Relaxed structures from a DFT study of Cr on Al's site in Al2O3 (R-3c)

They can include metastable forms and reference structures, such as a clean host or a free molecule. Learned potentials proposed many of the starting structures, and made any amorphous part.

A periodic cell (Al75CrO114, charge +1, net moment 2 μB), relaxed in HSE06:
190
Lattice="4.7596 10.9917 -4.3321 7.1393 -9.6178 -4.3321 -11.8989 -1.374 -4.3321" pbc="T T T"
Al 0 0 -11.07
Al 0.002 -2.749 -10.581
Al -2.381 1.372 -10.581
Al 2.379 1.376 -10.581
O -0.922 -4.121 -9.751
O -3.107 -2.86 -9.753
O -0.728 -1.261 -9.752
O 4.03 -1.261 -9.753
O 1.456 0 -9.752
O -0.728 1.261 -9.752
O 4.03 1.261 -9.751
O -3.108 2.859 -9.751
O -0.923 4.12 -9.753
O -3.109 -5.384 -9.75
O 1.652 -2.86 -9.749
O -3.303 -0.001 -9.749
O 6.217 0 -9.75
O 1.65 2.86 -9.749
O -3.108 5.384 -9.75
Al -4.757 -5.491 -8.906
Al 0.001 -5.495 -8.905
Al -2.381 -1.375 -8.908
Al 2.381 -1.375 -8.908
Al 7.133 -1.375 -8.906
Al -4.759 2.746 -8.905
Al 0 2.749 -8.908
Al 4.758 2.748 -8.905
Al -2.376 6.865 -8.906
Al -4.75 -8.222 -8.402
Al -2.38 -4.122 -8.425
Al 2.381 -4.123 -8.422
Al -4.761 -0.001 -8.422
Al 0 0 -8.426
Al 4.759 -0.001 -8.425
Al 9.496 -0.003 -8.402
Al -2.379 4.121 -8.425
Al 2.38 4.124 -8.422
Al -4.745 8.225 -8.402
O -3.841 -9.614 -7.59
O -6.408 -8.364 -7.591
O -1.651 -8.352 -7.582
O -4.025 -6.751 -7.58
O 0.73 -6.756 -7.581
O -6.214 -5.501 -7.586
O -1.455 -5.493 -7.582
O 3.306 -5.499 -7.581
O -4.032 -4.232 -7.584
O 0.73 -4.234 -7.581
O 5.492 -4.238 -7.581
O -6.416 -2.637 -7.581
O -1.652 -2.635 -7.584
O 3.108 -2.637 -7.581
O 7.871 -2.632 -7.586
O -3.838 -1.374 -7.581
O 0.922 -1.373 -7.582
O 5.681 -1.376 -7.584
O 10.447 -1.368 -7.591
O -6.415 -0.114 -7.581
O -1.65 -0.112 -7.582
O 3.108 -0.113 -7.584
O 7.859 -0.11 -7.58
O -4.031 1.484 -7.581
O 0.728 1.485 -7.582
O 5.485 1.486 -7.582
O 10.247 1.48 -7.59
O -6.216 2.746 -7.581
O -1.456 2.748 -7.584
O 3.301 2.749 -7.581
O 8.059 2.746 -7.582
O -4.029 4.007 -7.582
O 0.73 4.01 -7.581
O 5.486 4.01 -7.581
O -6.407 5.606 -7.582
O -1.649 5.607 -7.584
O 3.109 5.613 -7.581
O -3.834 6.861 -7.58
O 0.924 6.875 -7.581
O -6.405 8.134 -7.59
O -1.656 8.132 -7.586
O -4.039 9.731 -7.591
Al -7.139 -6.871 -6.741
Al -2.375 -6.864 -6.734
Al 2.379 -6.87 -6.739
Al 4.761 -2.75 -6.743
Al -4.762 -2.748 -6.743
Al 0 -2.75 -6.75
Al 9.52 -2.747 -6.741
Al -7.139 1.375 -6.739
Al -2.381 1.375 -6.75
Al 2.381 1.374 -6.75
Al 7.131 1.375 -6.734
Al -4.756 5.488 -6.734
Al 0.001 5.498 -6.743
Al 4.76 5.495 -6.739
Al -2.381 9.618 -6.741
Al 2.37 -9.615 -6.259
Al -4.76 -5.494 -6.258
Al 0.001 -5.496 -6.258
Al 4.752 -5.496 -6.257
Al -7.136 -1.368 -6.257
Al -2.387 -1.376 -6.264
Al 2.385 -1.379 -6.264
Al 7.138 -1.376 -6.258
Al -4.76 2.747 -6.258
Al 4.759 2.748 -6.258
Al -9.511 2.754 -6.259
Al 0.002 2.755 -6.264
Al -2.378 6.869 -6.258
Al 2.384 6.864 -6.257
Al 7.141 6.86 -6.259
O 4.036 -9.739 -5.42
O 6.398 -8.158 -5.423
O 1.651 -8.131 -5.415
O -0.923 -6.869 -5.415
O 3.837 -6.874 -5.415
O -3.11 -5.608 -5.415
O 1.651 -5.607 -5.415
O 6.41 -5.621 -5.413
O -5.491 -4.009 -5.418
O -0.732 -4.008 -5.415
O 4.031 -4.012 -5.417
O 6.217 -2.751 -5.418
O -8.073 -2.741 -5.413
O -3.304 -2.747 -5.415
O 1.454 -2.744 -5.41
O -10.264 -1.462 -5.423
O -5.49 -1.486 -5.417
O -0.731 -1.488 -5.417
O 4.031 -1.488 -5.415
O -7.871 0.114 -5.415
O -3.103 0.112 -5.41
O 1.654 0.11 -5.417
O 6.411 0.11 -5.415
O -10.452 1.374 -5.42
O -5.681 1.373 -5.415
O -0.922 1.377 -5.417
O 3.837 1.37 -5.415
O -7.867 2.636 -5.415
O -3.105 2.638 -5.415
O 1.649 2.631 -5.41
O 6.41 2.635 -5.415
O -5.487 4.233 -5.415
O -0.727 4.235 -5.415
O 4.03 4.233 -5.415
O -3.301 5.497 -5.415
O 1.458 5.497 -5.417
O 6.216 5.495 -5.415
O -0.726 6.759 -5.418
O 4.035 6.76 -5.415
O 1.662 8.362 -5.413
O 6.416 8.365 -5.42
O 3.866 9.619 -5.423
Al 4.727 -8.249 -4.555
Al -2.387 -4.124 -4.576
Al 2.381 -4.124 -4.576
Al -9.507 0.03 -4.555
Al -4.762 -0.001 -4.576
Al 0 0 -4.636
Al 4.765 -0.006 -4.576
Al -2.378 4.129 -4.576
Al 2.381 4.124 -4.576
Al 4.78 8.218 -4.555
Al 2.372 -6.867 -4.091
Al -4.766 -2.751 -4.098
Al -0.01 -2.768 -4.106
Al 4.765 -2.752 -4.098
Al -7.133 1.379 -4.091
Al -2.392 1.392 -4.106
Al 2.402 1.375 -4.106
Al 0.001 5.502 -4.098
Al 4.761 5.487 -4.091
O 3.114 -2.867 -3.254
O -4.04 -1.263 -3.254
O 0.74 -1.256 -3.256
O -1.458 -0.013 -3.256
O 0.718 1.269 -3.256
O 0.926 4.13 -3.254
O 3.108 -5.386 -3.25
O 0.923 -4.119 -3.248
O -1.648 -2.851 -3.243
O -6.218 0.001 -3.25
O 3.293 -0.002 -3.243
O -4.028 1.26 -3.248
O -1.645 2.852 -3.243
O 3.105 2.858 -3.248
O 3.11 5.384 -3.25
Al -2.418 -1.39 -2.413
Al 2.413 -1.399 -2.413
Al 0.005 2.789 -2.413
Cr 0 0 -1.948

A periodic cell (Al75CrO114, charge +1, net moment 2 μB), relaxed in HSE06:
190
Lattice="4.7596 10.9917 -4.3321 7.1393 -9.6178 -4.3321 -11.8989 -1.374 -4.3321" pbc="T T T"
Al 0.002 0 -11.081
Al 0.006 -2.753 -10.596
Al -2.378 1.381 -10.596
Al 2.38 1.374 -10.59
O -3.112 -5.382 -9.747
O -0.926 -4.118 -9.741
O -3.111 -2.861 -9.748
O 1.651 -2.862 -9.747
O -0.726 -1.264 -9.748
O 4.032 -1.264 -9.746
O -3.302 0.003 -9.748
O 1.458 -0.004 -9.747
O 6.217 -0.001 -9.748
O -0.731 1.257 -9.741
O 4.03 1.261 -9.746
O -3.107 2.861 -9.747
O 1.651 2.859 -9.747
O -0.921 4.123 -9.749
O -3.106 5.386 -9.75
Al -2.379 -1.374 -8.968
Al -4.767 -5.498 -8.907
Al 0.002 -5.498 -8.908
Al 2.385 -1.38 -8.907
Al 7.139 -1.375 -8.907
Al 4.761 2.746 -8.905
Al -4.757 2.755 -8.907
Al 0.001 2.75 -8.908
Al -2.385 6.869 -8.905
Al -4.759 -8.242 -8.422
Al -2.389 -4.142 -8.437
Al 2.385 -4.126 -8.429
Al -4.771 0.018 -8.437
Al 0.022 0.001 -8.438
Al 4.758 -0.001 -8.422
Al 9.519 0 -8.425
Al -2.379 4.129 -8.429
Al 2.381 4.113 -8.422
Al -4.76 8.243 -8.424
O -3.838 -9.617 -7.581
O -6.409 -8.355 -7.581
O -1.653 -8.355 -7.58
O -4.03 -6.753 -7.58
O 0.729 -6.76 -7.581
O -6.215 -5.491 -7.58
O -1.457 -5.493 -7.579
O 3.305 -5.5 -7.586
O -4.027 -4.225 -7.575
O 0.734 -4.241 -7.585
O 5.488 -4.232 -7.583
O -6.42 -2.637 -7.585
O -1.639 -2.63 -7.587
O 3.103 -2.637 -7.58
O 7.868 -2.635 -7.583
O -3.837 -1.387 -7.587
O 0.913 -1.376 -7.575
O 5.681 -1.374 -7.581
O 10.442 -1.373 -7.581
O -6.408 -0.114 -7.579
O -1.662 -0.105 -7.587
O 3.104 -0.114 -7.58
O 7.869 -0.112 -7.581
O -4.025 1.478 -7.575
O 0.726 1.484 -7.579
O 5.488 1.484 -7.58
O 10.247 1.485 -7.581
O -6.213 2.745 -7.58
O 3.303 2.746 -7.58
O 8.064 2.748 -7.583
O -1.453 2.756 -7.585
O -4.027 4.006 -7.58
O 0.731 4.011 -7.581
O 5.49 4.007 -7.581
O -6.41 5.607 -7.581
O -1.648 5.612 -7.586
O 3.112 5.606 -7.581
O -3.838 6.868 -7.583
O 0.928 6.876 -7.59
O -6.411 8.131 -7.583
O -1.66 8.133 -7.579
O -4.034 9.73 -7.581
Al -7.138 -6.868 -6.742
Al -2.379 -6.871 -6.738
Al 2.381 -6.871 -6.74
Al -4.797 -2.764 -6.744
Al 0.033 -2.773 -6.744
Al 4.757 -2.748 -6.742
Al 9.519 -2.75 -6.749
Al -7.14 1.374 -6.738
Al -2.375 1.415 -6.744
Al 2.381 1.375 -6.738
Al 7.138 1.375 -6.749
Al -4.758 5.494 -6.742
Al 0.001 5.497 -6.74
Al 4.763 5.488 -6.733
Al -2.388 9.619 -6.733
Al -4.755 -5.502 -6.257
Al 0.002 -5.506 -6.258
Al 4.759 -5.494 -6.257
Al -7.149 -1.371 -6.258
Cr -2.379 -1.374 -6.279
Al 2.383 -1.368 -6.257
Al 7.132 -1.376 -6.263
Al -9.518 2.748 -6.258
Al -4.766 2.747 -6.257
Al 4.76 2.747 -6.258
Al 0.008 2.754 -6.258
Al -2.381 6.868 -6.257
Al 7.141 6.869 -6.257
Al 2.379 -9.62 -6.248
Al 2.382 6.869 -6.248
O 4.032 -9.731 -5.419
O 1.652 -8.132 -5.418
O 6.41 -8.131 -5.416
O -0.923 -6.87 -5.414
O 3.837 -6.872 -5.42
O -3.105 -5.606 -5.414
O 1.651 -5.607 -5.417
O 6.409 -5.608 -5.414
O -5.477 -4.004 -5.413
O -0.723 -4.001 -5.42
O 4.028 -4.009 -5.418
O -8.061 -2.748 -5.417
O -3.273 -2.747 -5.422
O 1.446 -2.741 -5.412
O 6.216 -2.747 -5.415
O -10.248 -1.487 -5.418
O -5.483 -1.495 -5.42
O -0.745 -1.461 -5.422
O 4.03 -1.486 -5.417
O -7.868 0.112 -5.414
O -3.121 0.086 -5.422
O 1.648 0.114 -5.414
O 6.417 0.112 -5.409
O -10.442 1.375 -5.414
O -5.682 1.37 -5.414
O -0.933 1.374 -5.42
O 3.838 1.373 -5.415
O -7.868 2.637 -5.415
O -3.109 2.623 -5.413
O 1.652 2.636 -5.414
O 6.414 2.638 -5.414
O -5.488 4.232 -5.417
O -0.729 4.233 -5.417
O 4.033 4.233 -5.414
O -3.302 5.493 -5.418
O 1.458 5.497 -5.418
O 6.218 5.497 -5.414
O -0.727 6.758 -5.42
O 4.032 6.758 -5.416
O 1.652 8.356 -5.419
O 6.41 8.357 -5.42
O 3.836 9.618 -5.419
Al 4.76 -8.243 -4.575
Al -2.359 -4.147 -4.554
Al 2.383 -4.127 -4.573
Al -9.521 0 -4.573
Al -4.792 -0.005 -4.554
Al 0.012 0.031 -4.554
Al 4.757 -0.001 -4.575
Al -2.377 4.127 -4.573
Al 2.381 4.123 -4.573
Al 4.761 8.243 -4.575
Al 2.38 -6.87 -4.092
Al -4.783 -2.751 -4.069
Al 0.015 -2.767 -4.069
Al 4.753 -2.751 -4.097
Al -7.147 1.377 -4.09
Al -2.371 1.396 -4.069
Al 2.387 1.379 -4.09
Al 0 5.496 -4.092
Al 4.761 5.494 -4.089
O 3.111 -5.384 -3.251
O -1.645 -2.858 -3.257
O 3.103 -2.86 -3.254
O -4.032 -1.268 -3.257
O 0.721 -1.261 -3.258
O -1.462 0.004 -3.257
O -4.028 1.254 -3.258
O 0.926 -4.131 -3.247
O -6.22 -0.002 -3.249
O 3.301 0.001 -3.249
O 0.729 1.266 -3.249
O -1.645 2.867 -3.247
O 3.11 2.861 -3.248
O 0.925 4.124 -3.249
O 3.11 5.384 -3.248
Al -2.38 -1.374 -2.405
Al 2.379 -1.374 -2.408
Al 0.005 2.754 -2.401
Al -0.001 0.002 -1.916

A periodic cell (Al75CrO114, net moment 3 μB), relaxed in HSE06:
190
Lattice="4.7596 10.9917 -4.3321 7.1393 -9.6178 -4.3321 -11.8989 -1.374 -4.3321" pbc="T T T"
Al 0 0 -11.077
Al 0.001 -2.751 -10.593
Al -2.379 1.376 -10.593
Al 2.381 1.373 -10.59
O -0.923 -4.127 -9.754
O -3.109 -2.863 -9.756
O -0.727 -1.261 -9.756
O -3.305 0.001 -9.756
O -0.725 1.263 -9.754
O -3.111 -5.386 -9.749
O 1.651 -2.86 -9.748
O 4.032 -1.262 -9.748
O 1.459 -0.002 -9.749
O 6.217 0 -9.748
O 4.031 1.261 -9.747
O -3.109 2.859 -9.748
O 1.651 2.856 -9.747
O -0.924 4.12 -9.748
O -3.111 5.381 -9.747
Al -4.763 -5.498 -8.905
Al 0 -5.496 -8.906
Al -2.38 -1.375 -8.935
Al 2.382 -1.376 -8.905
Al 7.139 -1.375 -8.907
Al -0.001 2.748 -8.906
Al 4.759 2.747 -8.905
Al -4.759 2.751 -8.905
Al -2.386 6.867 -8.904
Al -4.76 -8.245 -8.424
Al -2.383 -4.135 -8.433
Al 2.381 -4.123 -8.424
Al -4.769 0.008 -8.433
Al 0.012 0.003 -8.433
Al 4.76 0 -8.424
Al 9.519 -0.001 -8.429
Al -2.38 4.123 -8.424
Al 2.379 4.117 -8.423
Al -4.76 8.245 -8.423
O -3.836 -9.618 -7.583
O -6.411 -8.356 -7.582
O -1.652 -8.356 -7.581
O -4.032 -6.76 -7.581
O 0.727 -6.758 -7.58
O -6.218 -5.499 -7.583
O -1.459 -5.499 -7.582
O 3.302 -5.494 -7.579
O -4.032 -4.237 -7.583
O 0.732 -4.237 -7.582
O 5.489 -4.234 -7.581
O -1.625 -2.654 -7.613
O -6.415 -2.638 -7.582
O 3.11 -2.636 -7.583
O 7.868 -2.637 -7.583
O -3.865 -1.389 -7.613
O 0.925 -1.374 -7.583
O 5.682 -1.375 -7.583
O 10.442 -1.374 -7.584
O -6.413 -0.11 -7.582
O -1.65 -0.081 -7.613
O 3.11 -0.112 -7.581
O 7.868 -0.113 -7.585
O -4.033 1.488 -7.583
O 0.731 1.486 -7.583
O 5.488 1.486 -7.583
O 10.247 1.485 -7.585
O -6.218 2.749 -7.581
O 3.303 2.746 -7.581
O 8.062 2.748 -7.583
O -1.457 2.752 -7.582
O -4.033 4.011 -7.583
O 0.729 4.008 -7.58
O 5.488 4.01 -7.58
O -6.411 5.607 -7.583
O -1.654 5.606 -7.579
O 3.108 5.604 -7.581
O -3.838 6.87 -7.581
O 0.919 6.862 -7.57
O -6.411 8.131 -7.583
O -1.653 8.131 -7.58
O -4.031 9.729 -7.58
Al -7.14 -6.871 -6.739
Al -2.381 -6.872 -6.738
Al 2.378 -6.867 -6.736
Al -4.773 -2.761 -6.733
Al 0.017 -2.753 -6.733
Al 4.76 -2.749 -6.739
Al 9.519 -2.749 -6.745
Al -7.14 1.375 -6.738
Al -2.384 1.391 -6.733
Al 2.382 1.373 -6.738
Al 7.139 1.373 -6.745
Al -4.759 5.496 -6.739
Al -0.002 5.492 -6.736
Al 4.759 5.495 -6.738
Al -2.38 9.617 -6.738
Al 2.38 -9.615 -6.256
Al -4.761 -5.5 -6.256
Al -0.001 -5.498 -6.258
Al 4.76 -5.497 -6.257
Al -7.14 -1.373 -6.258
Cr -2.38 -1.375 -6.296
Al 2.383 -1.374 -6.256
Al 7.136 -1.375 -6.261
Al -9.52 2.747 -6.258
Al 0.002 2.747 -6.258
Al 4.759 2.749 -6.258
Al -4.762 2.75 -6.256
Al -2.38 6.87 -6.257
Al 2.377 6.868 -6.256
Al 7.138 6.869 -6.257
O 4.032 -9.73 -5.417
O 1.649 -8.132 -5.412
O 6.411 -8.133 -5.416
O -0.923 -6.872 -5.415
O 3.837 -6.869 -5.413
O -3.11 -5.617 -5.413
O 1.65 -5.61 -5.414
O 6.411 -5.609 -5.416
O -5.505 -4.021 -5.417
O -0.728 -4.011 -5.417
O 4.034 -4.012 -5.415
O -3.34 -2.801 -5.396
O 1.474 -2.757 -5.417
O -8.063 -2.747 -5.414
O 6.217 -2.748 -5.416
O -10.247 -1.485 -5.412
O -5.489 -1.487 -5.417
O -0.665 -1.492 -5.396
O 4.033 -1.487 -5.416
O -7.869 0.112 -5.415
O 1.659 0.115 -5.413
O 6.407 0.114 -5.422
O -3.136 0.17 -5.396
O -10.442 1.373 -5.415
O -5.689 1.379 -5.413
O -0.923 1.374 -5.417
O 3.84 1.375 -5.415
O -7.871 2.637 -5.415
O 1.652 2.636 -5.415
O 6.411 2.638 -5.417
O -3.109 2.654 -5.417
O -5.489 4.235 -5.416
O -0.727 4.233 -5.414
O 4.031 4.233 -5.415
O -3.303 5.499 -5.415
O 1.458 5.494 -5.412
O 6.216 5.496 -5.416
O -0.73 6.757 -5.414
O 4.03 6.757 -5.416
O 1.65 8.356 -5.417
O 6.412 8.354 -5.414
O 3.837 9.616 -5.417
Al 4.759 -8.244 -4.575
Al -2.377 -4.135 -4.566
Al 2.385 -4.126 -4.572
Al -9.519 0 -4.573
Al -4.772 0.003 -4.566
Al 0.009 0.008 -4.566
Al 4.759 -0.001 -4.573
Al -2.379 4.128 -4.572
Al 2.38 4.121 -4.573
Al 4.76 8.243 -4.575
Al 2.379 -6.871 -4.091
Al -4.762 -2.756 -4.086
Al 0.008 -2.746 -4.086
Al 4.758 -2.75 -4.092
Al -7.143 1.377 -4.091
Al -2.386 1.379 -4.086
Al 2.384 1.375 -4.091
Al 0.001 5.495 -4.091
Al 4.759 5.495 -4.092
O -1.652 -2.862 -3.251
O -4.033 -1.262 -3.251
O -1.456 0 -3.251
O 3.108 5.383 -3.251
O 3.108 -5.386 -3.249
O 0.924 -4.123 -3.248
O 3.11 -2.862 -3.247
O 0.736 -1.261 -3.238
O -6.22 0.001 -3.249
O 3.304 0.001 -3.248
O -4.036 1.268 -3.238
O 0.731 1.263 -3.249
O -1.651 2.861 -3.248
O 3.109 2.86 -3.249
O 0.922 4.121 -3.248
Al -2.38 -1.375 -2.413
Al 2.384 -1.375 -2.404
Al 0 2.747 -2.406
Al 0.002 -0.003 -1.924

A periodic cell (Al75CrO114, charge -1, net moment 4 μB), relaxed in HSE06:
190
Lattice="4.7596 10.9917 -4.3321 7.1393 -9.6178 -4.3321 -11.8989 -1.374 -4.3321" pbc="T T T"
Al -0.013 -0.026 -11.029
Al -0.008 -2.772 -10.618
Al -2.379 1.377 -10.595
Al 2.375 1.367 -10.593
O -0.828 -1.347 -9.911
O -0.925 -4.143 -9.759
O 1.65 -2.876 -9.754
O -3.314 0.001 -9.753
O 1.506 -0.032 -9.805
O -0.744 1.309 -9.792
O -3.113 2.864 -9.75
O 1.66 2.873 -9.754
O -3.111 -5.392 -9.746
O -3.12 -2.876 -9.75
O 4.035 -1.264 -9.745
O 6.216 0.001 -9.746
O 4.033 1.265 -9.748
O -0.923 4.128 -9.746
O -3.108 5.385 -9.745
Al -4.76 -5.502 -8.902
Al 0.001 -5.5 -8.903
Al -2.359 -1.374 -8.924
Al 2.367 -1.381 -8.903
Al 7.141 -1.37 -8.903
Al -4.757 2.745 -8.901
Al 0.01 2.743 -8.893
Al 4.759 2.751 -8.901
Al -2.383 6.871 -8.902
Al -4.76 -8.255 -8.416
Al -2.382 -4.124 -8.429
Al 2.383 -4.122 -8.421
Al -4.753 -0.01 -8.419
Al 4.753 -0.001 -8.422
Al 9.526 -0.003 -8.423
Al -2.373 4.121 -8.422
Al 2.372 4.129 -8.415
Al -4.765 8.244 -8.425
Cr 0.005 0.002 -8.343
O -3.837 -9.628 -7.586
O -1.651 -8.357 -7.582
O -6.421 -8.345 -7.598
O -4.033 -6.763 -7.58
O 0.729 -6.768 -7.578
O -6.217 -5.496 -7.58
O -1.458 -5.501 -7.583
O 3.305 -5.5 -7.58
O 0.731 -4.258 -7.577
O -4.034 -4.243 -7.581
O 5.495 -4.24 -7.578
O 3.15 -2.66 -7.587
O -6.422 -2.641 -7.579
O -1.649 -2.647 -7.59
O 7.862 -2.638 -7.581
O -3.88 -1.406 -7.587
O 5.686 -1.373 -7.58
O 10.43 -1.419 -7.64
O -6.412 -0.114 -7.58
O 3.109 -0.107 -7.579
O 7.872 -0.114 -7.582
O -4.044 1.492 -7.576
O 5.493 1.486 -7.581
O 10.242 1.496 -7.606
O -6.219 2.749 -7.577
O 8.058 2.749 -7.582
O -1.458 2.756 -7.579
O 3.332 2.772 -7.573
O -4.029 4.011 -7.581
O 5.501 4.017 -7.577
O 0.725 4.102 -7.588
O -6.405 5.597 -7.587
O -1.658 5.618 -7.579
O 3.112 5.616 -7.582
O -3.84 6.871 -7.582
O 0.925 6.892 -7.579
O -6.413 8.118 -7.609
O -1.652 8.134 -7.581
O -4.017 9.73 -7.601
O 1.005 -1.499 -7.535
O -1.8 -0.14 -7.539
O 0.833 1.713 -7.528
Al -7.135 -6.871 -6.736
Al -2.38 -6.872 -6.735
Al 2.38 -6.871 -6.736
Al -4.771 -2.759 -6.742
Al -0.003 -2.768 -6.735
Al 4.77 -2.753 -6.739
Al 9.514 -2.751 -6.744
Al -7.136 1.372 -6.734
Al -2.384 1.38 -6.737
Al 2.4 1.398 -6.732
Al 7.142 1.372 -6.736
Al -4.758 5.494 -6.736
Al -0.003 5.527 -6.738
Al 4.761 5.498 -6.739
Al -2.383 9.617 -6.736
Al 2.378 -9.617 -6.254
Al -4.757 -5.499 -6.254
Al 0.002 -5.503 -6.258
Al 4.761 -5.5 -6.257
Al -7.142 -1.374 -6.257
Al -2.404 -1.367 -6.265
Al 2.379 -1.391 -6.257
Al 7.139 -1.375 -6.255
Al -4.761 2.746 -6.257
Al 0.034 2.779 -6.253
Al 4.769 2.756 -6.256
Al -2.385 6.872 -6.256
Al 2.384 6.876 -6.258
Al 7.142 6.867 -6.256
Al -9.517 2.743 -6.25
O 4.028 -9.729 -5.421
O 1.65 -8.133 -5.411
O 6.411 -8.131 -5.423
O -0.918 -6.866 -5.413
O 3.837 -6.873 -5.417
O -3.102 -5.597 -5.423
O 1.654 -5.613 -5.413
O 6.411 -5.61 -5.416
O -5.491 -4.011 -5.415
O -0.727 -4.015 -5.416
O 4.036 -4.018 -5.409
O -8.063 -2.75 -5.418
O 1.466 -2.766 -5.384
O 6.216 -2.752 -5.414
O -3.307 -2.747 -5.416
O -10.246 -1.487 -5.424
O -5.497 -1.487 -5.408
O -0.73 -1.49 -5.422
O 4.031 -1.49 -5.413
O -7.868 0.111 -5.414
O -3.127 0.115 -5.386
O 1.653 0.12 -5.421
O 6.403 0.11 -5.42
O -10.441 1.37 -5.412
O -5.686 1.373 -5.412
O -0.919 1.38 -5.424
O 3.844 1.381 -5.413
O -7.867 2.633 -5.409
O -3.11 2.638 -5.413
O 6.41 2.637 -5.412
O 1.671 2.665 -5.364
O -5.486 4.226 -5.413
O -0.724 4.245 -5.408
O 4.038 4.239 -5.41
O -3.299 5.49 -5.419
O 1.463 5.513 -5.402
O 6.222 5.494 -5.412
O -0.731 6.765 -5.415
O 4.039 6.755 -5.427
O 1.646 8.361 -5.424
O 6.412 8.352 -5.424
O 3.836 9.619 -5.429
Al 4.763 -8.248 -4.574
Al -2.379 -4.116 -4.574
Al 2.384 -4.13 -4.565
Al -9.523 -0.006 -4.57
Al -4.767 0.001 -4.565
Al 0 0.003 -4.59
Al 4.756 0 -4.573
Al -2.376 4.12 -4.572
Al 2.389 4.138 -4.557
Al 4.758 8.245 -4.585
Al 2.384 -6.872 -4.091
Al 4.757 -2.752 -4.092
Al -4.762 -2.741 -4.094
Al 0.008 -2.747 -4.094
Al -7.144 1.371 -4.089
Al -2.383 1.37 -4.095
Al 2.377 1.387 -4.089
Al 0.003 5.494 -4.09
Al 4.764 5.494 -4.094
O -1.646 -2.855 -3.253
O 0.731 -1.259 -3.254
O -1.456 0.001 -3.254
O 3.3 0.003 -3.252
O -1.65 2.857 -3.251
O 3.111 -5.384 -3.248
O 0.925 -4.126 -3.244
O 3.113 -2.863 -3.244
O -4.036 -1.26 -3.246
O -6.218 0.001 -3.246
O -4.034 1.265 -3.242
O 0.727 1.264 -3.248
O 3.116 2.861 -3.232
O 0.924 4.128 -3.236
O 3.112 5.379 -3.248
Al -2.381 -1.371 -2.41
Al 2.38 -1.375 -2.409
Al 0 2.748 -2.404
Al 0.001 0.001 -1.934
